Relaxed point defects in TcSi (Pm-3m)

Each is one defect in a periodic cell, named by the atoms that it adds and removes. Nearby atoms may have rearranged, and its site needn't be the most stable one. Unless it was free, the lattice is the bulk crystal's, which may come from another functional.

As in place of one Tc atom (AsSi32Tc31), relaxed in r2SCAN:
64
Lattice="5.8937 -5.8937 -5.8937 5.8937 5.8937 -5.8937 5.8937 5.8937 5.8937" pbc="T T T"
Tc 8.848 0 -8.848
Si 7.36 -1.471 -7.36
Si 7.36 1.471 -7.36
Si 10.321 1.467 -7.365
Tc 5.894 -3.004 -5.894
Tc 5.894 0 -5.894
Tc 8.841 0 -5.894
Tc 11.787 2.947 -5.894
Tc 5.894 3.004 -5.894
Tc 8.833 2.954 -5.894
Si 4.427 -1.471 -4.427
Si 7.36 -1.471 -4.427
Si 4.427 1.471 -4.427
Si 7.36 1.471 -4.427
Si 10.321 1.467 -4.423
Si 10.316 4.427 -4.427
Si 13.259 4.427 -4.427
Si 4.328 -4.328 -4.328
Si 4.328 4.328 -4.328
Si 7.459 4.328 -4.328
Tc 5.894 -2.954 -2.954
Tc 5.894 2.954 -2.954
Tc 5.894 5.894 -3.004
Tc 8.833 5.894 -2.954
Tc 2.947 -2.947 -2.947
Tc 2.94 0 -2.94
Tc 5.894 0 -2.947
Tc 8.848 0 -2.94
Tc 2.947 2.947 -2.947
Tc 8.841 2.947 -2.947
Tc 11.787 2.94 -2.94
Tc 11.787 5.894 -2.947
Si 1.565 -1.565 -1.565
Si 1.565 1.565 -1.565
Si 10.222 1.565 -1.565
Si 4.423 -1.467 -1.467
Si 7.365 -1.467 -1.467
Si 4.423 1.467 -1.467
Si 7.365 1.467 -1.467
Si 4.427 4.427 -1.471
Si 7.36 4.427 -1.471
Si 10.321 4.423 -1.467
Si 7.36 7.36 -1.471
Si 10.321 7.365 -1.467
As 0 0 0
Tc 2.889 0 0
Tc 5.894 0 0
Tc 8.898 0 0
Tc 2.94 2.94 0
Tc 5.894 2.947 0
Tc 8.848 2.94 0
Tc 5.894 5.894 0
Tc 8.841 5.894 0
Tc 8.848 8.848 0
Si 4.423 1.467 1.467
Si 7.365 1.467 1.467
Si 4.427 4.427 1.471
Si 7.36 4.427 1.471
Si 7.36 7.36 1.471
Si 1.565 1.565 1.565
Tc 2.947 2.947 2.947
Tc 5.894 2.954 2.954
Tc 5.894 5.894 3.004
Si 4.328 4.328 4.328

As in place of one Si atom (AsSi31Tc32), relaxed in r2SCAN:
64
Lattice="5.8937 -5.8937 -5.8937 5.8937 5.8937 -5.8937 5.8937 5.8937 5.8937" pbc="T T T"
Tc 8.84 -0.002 -8.835
Si 7.372 -1.475 -7.362
Si 7.371 1.476 -7.365
Si 10.322 1.476 -7.369
Tc 8.849 0.007 -5.896
Tc 8.848 2.944 -5.896
Tc 11.787 2.954 -5.888
Si 4.428 -1.475 -4.419
Si 7.371 -1.42 -4.419
Si 4.425 1.476 -4.419
Si 7.371 1.476 -4.419
Si 10.318 1.476 -4.419
Si 4.428 4.426 -4.419
Si 7.37 4.372 -4.419
Si 10.314 4.427 -4.419
Si 13.265 4.423 -4.419
Tc 2.955 -0.001 -2.95
Tc 11.788 2.953 -2.95
Tc 2.946 -2.94 -2.941
Tc 5.894 -2.941 -2.942
Tc 5.894 0.007 -2.941
Tc 8.849 0.007 -2.942
Tc 5.894 2.944 -2.941
Tc 8.849 2.945 -2.941
Tc 2.955 2.953 -2.95
Tc 5.894 5.892 -2.942
Tc 8.848 5.892 -2.942
Tc 11.796 5.892 -2.941
Si 1.478 -1.468 -1.468
Si 4.424 -1.471 -1.472
Si 7.371 -1.475 -1.476
Si 4.421 1.476 -1.468
Si 7.371 1.476 -1.472
Si 10.321 1.476 -1.469
Si 4.424 4.422 -1.472
Si 7.372 4.426 -1.476
Si 10.318 4.422 -1.472
Si 10.314 7.37 -1.476
Si 7.371 7.369 -1.421
Tc 2.955 -0.002 -0.003
Tc 5.902 -0.002 -0.003
Tc 8.84 -0.002 -0.003
Tc 2.954 2.952 -0.002
Tc 5.902 2.953 -0.003
Tc 8.84 2.953 -0.002
Tc 11.787 2.953 -0.002
Tc 5.894 5.892 0.006
Tc 8.849 5.892 0.006
Tc 11.787 5.901 -0.003
Tc 8.848 8.847 0.006
Tc 11.787 8.838 -0.003
As 1.477 1.476 1.475
Si 4.475 1.475 1.475
Si 7.371 1.475 1.475
Si 10.268 1.475 1.475
Si 4.42 4.418 1.475
Si 7.371 4.423 1.475
Si 7.371 7.369 1.475
Tc 5.893 5.891 2.944
Tc 2.954 2.953 2.952
Tc 5.903 2.953 2.952
Si 4.424 4.422 4.421
Si 7.37 7.369 4.371
Tc 5.894 5.893 5.892
